Relaxed structures from a DFT study of Zn on Si's site next to interstitial F in Si (Fd-3m)

They can include metastable forms, forms that only their symmetry keeps from distorting, and reference structures, such as a clean host or a free molecule. Many lattices were held, and may come from another functional. Learned potentials proposed many of the starting structures, and made any amorphous part.

A supercell with the defect (1 F, 215 Si and 1 Zn atoms, charge +1, net moment 2 μB), relaxed in r2SCAN:
217
Lattice="16.3327 0 0 0 0 16.3327 0 -16.3327 0" pbc="T T T"
Si 0.683 -15.656 0.678
Si 11.588 -15.643 0.696
Si 3.406 -12.929 0.677
Si 8.858 -12.911 0.697
Si 14.297 -12.927 0.684
Si 0.683 -10.205 0.678
Si 6.125 -10.206 0.683
Si 11.573 -10.203 0.684
Si 3.405 -7.481 0.678
Si 8.845 -7.485 0.678
Si 14.295 -7.484 0.679
Si 0.687 -4.761 0.678
Si 6.125 -4.763 0.687
Si 11.573 -4.763 0.678
Si 3.408 -2.042 0.687
Si 8.913 -2.031 0.75
Si 14.294 -2.042 0.683
Si 6.142 -15.581 0.758
Si 10.214 -14.286 2.049
Si 15.657 -14.29 2.043
Si 2.042 -11.568 2.039
Si 12.932 -11.568 2.045
Si 4.765 -8.844 2.04
Si 10.21 -8.843 2.044
Si 15.654 -8.846 2.04
Si 2.045 -6.122 2.039
Si 7.487 -6.133 2.049
Si 12.933 -6.126 2.04
Si 4.771 -3.397 2.048
Si 15.656 -3.402 2.04
Si 2.036 -0.68 2.049
Si 4.757 -14.239 2.096
Si 7.489 -11.556 2.052
Si 10.256 -3.411 2.091
Si 7.5 -0.669 2.072
Si 12.943 -0.679 2.05
Si 3.404 -15.653 3.407
Si 8.859 -15.642 3.423
Si 14.299 -15.649 3.408
Si 0.684 -12.93 3.4
Si 6.135 -12.902 3.434
Si 11.573 -12.927 3.409
Si 3.404 -10.209 3.398
Si 8.851 -10.201 3.41
Si 14.293 -10.207 3.401
Si 0.681 -7.486 3.397
Si 6.125 -7.491 3.407
Si 11.569 -7.483 3.401
Si 3.405 -4.763 3.401
Si 8.846 -4.765 3.406
Si 14.292 -4.763 3.399
Si 0.677 -2.042 3.407
Si 6.129 -2.038 3.41
Si 11.593 -2.033 3.429
Si 2.039 -14.29 4.767
Si 7.489 -14.285 4.778
Si 12.932 -14.291 4.768
Si 4.758 -11.558 4.776
Si 10.209 -11.568 4.769
Si 15.652 -11.57 4.763
Si 2.038 -8.851 4.756
Si 7.486 -8.846 4.77
Si 12.93 -8.848 4.763
Si 4.765 -6.126 4.761
Si 10.208 -6.128 4.767
Si 15.649 -6.129 4.756
Si 2.042 -3.403 4.76
Si 7.488 -3.403 4.769
Si 12.937 -3.409 4.771
Si 4.764 -0.679 4.769
Si 10.215 -0.678 4.778
Si 15.653 -0.68 4.768
Si 0.681 -15.651 6.126
Si 6.125 -15.652 6.129
Si 11.572 -15.65 6.135
Si 3.402 -12.933 6.127
Si 8.85 -12.927 6.135
Si 14.292 -12.931 6.126
Si 0.681 -10.211 6.122
Si 6.128 -10.212 6.125
Si 11.569 -10.207 6.127
Si 3.401 -7.494 6.112
Si 8.847 -7.486 6.129
Si 14.289 -7.486 6.122
Si 0.674 -4.766 6.112
Si 6.125 -4.768 6.123
Si 11.566 -4.765 6.126
Si 3.399 -2.042 6.123
Si 8.848 -2.043 6.129
Si 14.282 -2.038 6.118
Si 4.763 -14.293 7.489
Si 10.208 -14.291 7.493
Si 15.652 -14.293 7.488
Si 2.039 -11.574 7.486
Si 7.486 -11.568 7.49
Si 12.929 -11.571 7.487
Si 4.757 -8.863 7.468
Si 15.648 -8.851 7.482
Si 10.206 -8.849 7.489
Si 2.031 -6.138 7.464
Si 7.485 -6.124 7.488
Si 12.925 -6.129 7.485
Si 4.76 -3.407 7.479
Si 10.207 -3.404 7.489
Si 15.627 -3.41 7.458
Si 2.041 -0.681 7.484
Si 7.486 -0.682 7.487
Si 12.933 -0.68 7.489
Si 14.29 -15.652 8.85
Si 0.68 -12.935 8.848
Si 6.122 -12.929 8.846
Si 3.401 -10.215 8.842
Si 14.29 -10.212 8.847
Si 0.676 -7.491 8.84
Si 6.124 -7.519 8.814
Si 11.565 -7.488 8.848
Si 3.387 -4.779 8.816
Si 14.284 -4.767 8.84
Si 0.633 -2.038 8.799
Si 6.119 -2.047 8.839
Si 11.572 -2.044 8.845
Si 3.404 -15.656 8.851
Si 8.843 -15.657 8.853
Si 11.567 -12.932 8.852
Si 8.846 -10.209 8.851
Si 8.845 -4.762 8.853
Si 4.735 -6.186 10.146
Si 1.953 -3.437 10.12
Si 2.044 -14.295 10.211
Si 7.481 -14.292 10.207
Si 12.929 -14.292 10.209
Si 4.763 -11.57 10.207
Si 10.205 -11.571 10.209
Si 15.65 -11.575 10.207
Si 2.031 -8.86 10.199
Si 12.924 -8.852 10.206
Si 7.484 -8.848 10.208
Si 10.205 -6.124 10.212
Si 15.636 -6.138 10.198
Si 7.47 -3.403 10.209
Si 12.931 -3.404 10.206
Si 4.757 -0.702 10.209
Si 10.212 -0.684 10.205
Si 15.65 -0.681 10.207
Si 3.278 -2.068 11.448
Si 6.111 -4.856 11.483
Si 0.683 -15.656 11.571
Si 6.109 -15.653 11.575
Si 11.57 -15.656 11.573
Si 3.402 -12.928 11.568
Si 8.842 -12.932 11.573
Si 14.291 -12.934 11.569
Si 0.676 -10.216 11.567
Si 6.124 -10.21 11.568
Si 11.566 -10.211 11.569
Si 3.39 -7.508 11.56
Si 8.845 -7.485 11.571
Si 14.283 -7.495 11.566
Si 0.654 -4.778 11.557
Si 11.573 -4.767 11.567
Si 8.854 -2.056 11.574
Si 14.29 -2.043 11.566
Si 4.51 -3.632 12.65
Si 4.766 -14.28 12.935
Si 15.654 -14.293 12.93
Si 10.253 -14.246 12.926
Si 2.041 -11.569 12.93
Si 7.487 -11.565 12.931
Si 12.941 -11.56 12.926
Si 4.761 -8.852 12.926
Si 15.643 -8.857 12.925
Si 10.208 -8.848 12.93
Si 2 -6.165 12.91
Si 7.474 -6.13 12.932
Si 12.932 -6.127 12.93
Si 10.223 -3.402 12.935
Si 15.647 -3.406 12.925
Si 2.04 -0.7 12.927
Si 12.936 -0.68 12.931
Si 7.645 -0.526 12.871
F 5.449 -2.537 13.435
Si 14.294 -15.651 14.292
Si 3.404 -15.648 14.278
Si 8.919 -15.581 14.332
Si 0.677 -12.927 14.288
Si 6.129 -12.923 14.296
Si 11.595 -12.905 14.303
Si 3.401 -10.209 14.291
Si 8.849 -10.207 14.292
Si 14.293 -10.209 14.289
Si 0.659 -7.507 14.291
Si 6.122 -7.496 14.29
Si 11.576 -7.494 14.287
Si 3.346 -4.822 14.285
Si 8.862 -4.771 14.279
Si 14.292 -4.766 14.291
Si 0.672 -2.045 14.289
Si 11.578 -2.038 14.296
Zn 6.628 -1.549 14.824
Si 2.044 -8.844 15.65
Si 4.771 -6.125 15.643
Si 2.043 -3.395 15.643
Si 2.036 -14.288 15.651
Si 7.494 -14.26 15.674
Si 12.941 -14.286 15.656
Si 4.765 -11.564 15.654
Si 10.214 -11.559 15.656
Si 15.654 -11.565 15.655
Si 7.487 -8.85 15.653
Si 12.937 -8.848 15.656
Si 10.218 -6.136 15.653
Si 15.655 -6.123 15.651
Si 12.936 -3.403 15.653
Si 10.239 -0.675 15.674
Si 15.651 -0.681 15.653
Si 7.629 -3.469 15.78
Si 4.708 -0.532 15.792

A supercell with the defect (1 F, 63 Si and 1 Zn atoms, charge +1, net moment 2 μB), relaxed in r2SCAN:
65
Lattice="10.8884 0 0 0 0 10.8885 0 -10.8885 0" pbc="T T T"
Si 6.118 -4.837 0.612
Si 3.291 -2.066 0.569
Si 0.683 -10.223 0.69
Si 6.11 -10.204 0.678
Si 3.393 -7.504 0.673
Si 8.831 -7.491 0.688
Si 0.661 -4.78 0.668
Si 8.863 -2.054 0.675
Si 4.526 -3.613 1.782
Si 7.652 -0.521 1.947
Si 4.768 -8.841 2.04
Si 10.224 -8.833 2.027
Si 2.011 -6.157 2.022
Si 7.472 -6.127 2.046
Si 10.219 -3.403 2.037
Si 2.046 -0.704 2.04
F 5.446 -2.505 2.573
Si 3.41 -10.21 3.38
Si 0.677 -7.494 3.402
Si 6.122 -7.489 3.407
Si 3.35 -4.819 3.4
Si 8.858 -4.767 3.38
Si 0.68 -2.046 3.404
Si 8.901 -10.156 3.455
Zn 6.661 -1.519 3.942
Si 2.043 -8.852 4.759
Si 7.487 -8.821 4.784
Si 4.766 -6.125 4.754
Si 10.213 -6.127 4.763
Si 2.045 -3.399 4.753
Si 10.232 -0.685 4.782
Si 7.613 -3.476 4.883
Si 4.705 -0.54 4.903
Si 0.694 -10.208 6.133
Si 3.404 -7.488 6.112
Si 8.851 -7.472 6.137
Si 0.684 -4.762 6.114
Si 6.117 -4.766 6.129
Si 3.407 -2.049 6.127
Si 6.142 -10.149 6.197
Si 8.89 -2.034 6.18
Si 4.746 -8.814 7.519
Si 10.21 -8.848 7.489
Si 2.034 -6.137 7.469
Si 7.48 -6.121 7.49
Si 4.768 -3.401 7.484
Si 10.227 -3.42 7.505
Si 2.047 -0.686 7.487
Si 7.497 -0.673 7.516
Si 0.677 -7.491 8.847
Si 6.131 -7.489 8.845
Si 3.392 -4.777 8.815
Si 0.661 -2.032 8.824
Si 6.121 -2.045 8.846
Si 3.404 -10.218 8.852
Si 8.853 -10.202 8.867
Si 8.837 -4.762 8.852
Si 1.975 -3.439 10.133
Si 2.033 -8.861 10.207
Si 7.478 -8.843 10.208
Si 4.736 -6.161 10.166
Si 10.19 -6.138 10.205
Si 7.474 -3.399 10.21
Si 4.76 -0.7 10.21
Si 10.217 -0.683 10.206

A supercell with the defect (1 F, 63 Si and 1 Zn atoms, charge +1, net moment 2 μB), relaxed in HSE06:
65
Lattice="10.8884 0 0 0 0 10.8885 0 -10.8885 0" pbc="T T T"
Si 6.113 -4.838 0.606
Si 3.309 -2.06 0.586
Si 0.68 -10.221 0.686
Si 6.105 -10.194 0.666
Si 3.388 -7.504 0.668
Si 8.832 -7.489 0.685
Si 0.66 -4.78 0.666
Si 8.864 -2.059 0.665
Si 4.533 -3.618 1.797
Si 7.66 -0.507 1.919
Si 4.766 -8.835 2.035
Si 10.224 -8.831 2.026
Si 2.003 -6.163 2.017
Si 7.471 -6.125 2.039
Si 10.22 -3.401 2.034
Si 2.042 -0.699 2.037
F 5.472 -2.583 2.651
Si 3.403 -10.202 3.375
Si 8.898 -10.156 3.447
Si 0.672 -7.495 3.402
Si 6.12 -7.486 3.402
Si 3.337 -4.829 3.394
Si 8.857 -4.767 3.375
Si 0.68 -2.046 3.402
Zn 6.686 -1.491 3.974
Si 4.762 -6.125 4.749
Si 2.042 -3.402 4.749
Si 2.042 -8.848 4.759
Si 7.484 -8.822 4.776
Si 10.21 -6.125 4.76
Si 10.231 -0.684 4.776
Si 7.635 -3.495 4.907
Si 4.678 -0.524 4.917
Si 0.691 -10.207 6.131
Si 3.404 -7.487 6.113
Si 8.847 -7.473 6.132
Si 0.681 -4.762 6.114
Si 6.109 -4.771 6.132
Si 3.398 -2.055 6.131
Si 6.141 -10.145 6.196
Si 8.903 -2.033 6.189
Si 4.747 -8.812 7.519
Si 10.208 -8.846 7.484
Si 2.033 -6.135 7.466
Si 7.478 -6.123 7.487
Si 4.765 -3.4 7.485
Si 10.237 -3.42 7.514
Si 2.043 -0.686 7.486
Si 7.496 -0.673 7.511
Si 3.401 -10.218 8.848
Si 0.676 -7.49 8.843
Si 6.13 -7.488 8.844
Si 3.39 -4.776 8.816
Si 8.835 -4.764 8.849
Si 0.67 -2.033 8.835
Si 6.12 -2.044 8.844
Si 8.852 -10.202 8.861
Si 1.989 -3.435 10.147
Si 2.031 -8.861 10.2
Si 7.481 -8.84 10.203
Si 4.734 -6.162 10.162
Si 10.191 -6.136 10.2
Si 7.471 -3.402 10.203
Si 4.759 -0.696 10.204
Si 10.216 -0.681 10.202

A supercell with the defect (1 F, 63 Si and 1 Zn atoms, charge +1, net moment 2 μB), relaxed in PBEsol:
65
Lattice="10.8884 0 0 0 0 10.8885 0 -10.8885 0" pbc="T T T"
Si 3.28 -2.069 0.526
Si 0.711 -10.211 0.694
Si 6.143 -10.22 0.68
Si 3.416 -7.504 0.674
Si 8.84 -7.483 0.687
Si 0.662 -4.781 0.664
Si 6.153 -4.756 0.675
Si 8.883 -2.025 0.666
Si 4.464 -3.607 1.814
Si 4.782 -8.859 2.033
Si 10.228 -8.835 2.024
Si 1.989 -6.192 2.008
Si 10.215 -3.403 2.028
Si 2.069 -0.711 2.035
Si 7.595 -0.605 1.983
Si 7.488 -6.121 2.059
F 5.005 -2.411 2.833
Si 3.45 -10.234 3.397
Si 8.903 -10.17 3.386
Si 0.682 -7.509 3.405
Si 6.139 -7.499 3.404
Si 3.319 -4.877 3.398
Si 8.871 -4.76 3.4
Si 0.692 -2.048 3.394
Zn 6.632 -1.573 3.858
Si 2.057 -8.872 4.747
Si 4.768 -6.146 4.749
Si 2.054 -3.41 4.742
Si 10.223 -0.68 4.748
Si 7.515 -8.841 4.757
Si 10.228 -6.133 4.764
Si 7.565 -3.476 4.866
Si 4.756 -0.548 4.94
Si 0.697 -10.216 6.119
Si 3.41 -7.499 6.112
Si 8.863 -7.478 6.129
Si 0.699 -4.757 6.117
Si 6.122 -4.783 6.132
Si 3.423 -2.048 6.119
Si 8.876 -2.024 6.145
Si 6.172 -10.117 6.217
Si 10.219 -8.854 7.481
Si 4.762 -8.791 7.539
Si 2.047 -6.14 7.468
Si 7.485 -6.134 7.487
Si 4.774 -3.405 7.48
Si 10.214 -3.409 7.475
Si 2.057 -0.69 7.469
Si 7.516 -0.664 7.514
Si 3.421 -10.221 8.841
Si 0.69 -7.49 8.842
Si 3.405 -4.773 8.822
Si 8.844 -4.755 8.837
Si 0.655 -2.016 8.797
Si 6.137 -2.04 8.835
Si 8.87 -10.188 8.878
Si 6.139 -7.454 8.88
Si 1.951 -3.443 10.102
Si 2.052 -8.862 10.195
Si 7.474 -8.842 10.214
Si 4.759 -6.105 10.219
Si 10.188 -6.139 10.19
Si 7.501 -3.38 10.202
Si 4.773 -0.699 10.202
Si 10.238 -0.676 10.204

A supercell with the defect (1 F, 63 Si and 1 Zn atoms, charge +1, net moment 2 μB), relaxed in RPBE:
65
Lattice="10.8884 0 0 0 0 10.8885 0 -10.8885 0" pbc="T T T"
Si 6.123 -4.82 0.622
Si 3.304 -2.062 0.575
Si 0.688 -10.223 0.688
Si 6.111 -10.199 0.668
Si 3.393 -7.505 0.664
Si 8.831 -7.487 0.686
Si 0.658 -4.78 0.661
Si 8.867 -2.053 0.665
Si 4.51 -3.627 1.804
Si 7.641 -0.531 1.933
Si 4.769 -8.839 2.033
Si 10.219 -8.839 2.021
Si 1.987 -6.181 2.009
Si 7.474 -6.123 2.046
Si 10.22 -3.401 2.031
Si 2.051 -0.703 2.039
F 5.36 -2.561 2.75
Si 3.414 -10.207 3.377
Si 8.897 -10.159 3.439
Si 0.667 -7.506 3.404
Si 6.122 -7.488 3.402
Si 3.317 -4.854 3.392
Si 8.862 -4.765 3.378
Si 0.682 -2.047 3.399
Zn 6.736 -1.45 3.988
Si 4.759 -6.129 4.747
Si 2.043 -3.407 4.745
Si 2.044 -8.855 4.755
Si 7.489 -8.822 4.774
Si 10.213 -6.127 4.76
Si 10.23 -0.685 4.772
Si 7.621 -3.483 4.89
Si 4.704 -0.529 4.911
Si 0.693 -10.21 6.128
Si 3.403 -7.49 6.11
Si 8.851 -7.472 6.131
Si 0.685 -4.763 6.112
Si 6.109 -4.764 6.121
Si 3.411 -2.054 6.116
Si 6.146 -10.138 6.203
Si 8.899 -2.031 6.184
Si 4.745 -8.806 7.525
Si 10.21 -8.847 7.483
Si 2.035 -6.137 7.466
Si 7.477 -6.118 7.479
Si 4.768 -3.399 7.481
Si 10.235 -3.422 7.509
Si 2.052 -0.689 7.474
Si 7.501 -0.669 7.515
Si 3.405 -10.222 8.844
Si 0.678 -7.49 8.842
Si 6.134 -7.478 8.847
Si 3.395 -4.775 8.814
Si 8.833 -4.762 8.844
Si 0.671 -2.028 8.822
Si 6.124 -2.043 8.84
Si 8.859 -10.198 8.867
Si 1.983 -3.438 10.136
Si 2.034 -8.864 10.197
Si 7.479 -8.839 10.204
Si 4.74 -6.149 10.173
Si 10.187 -6.138 10.197
Si 7.476 -3.397 10.204
Si 4.763 -0.698 10.204
Si 10.223 -0.682 10.202
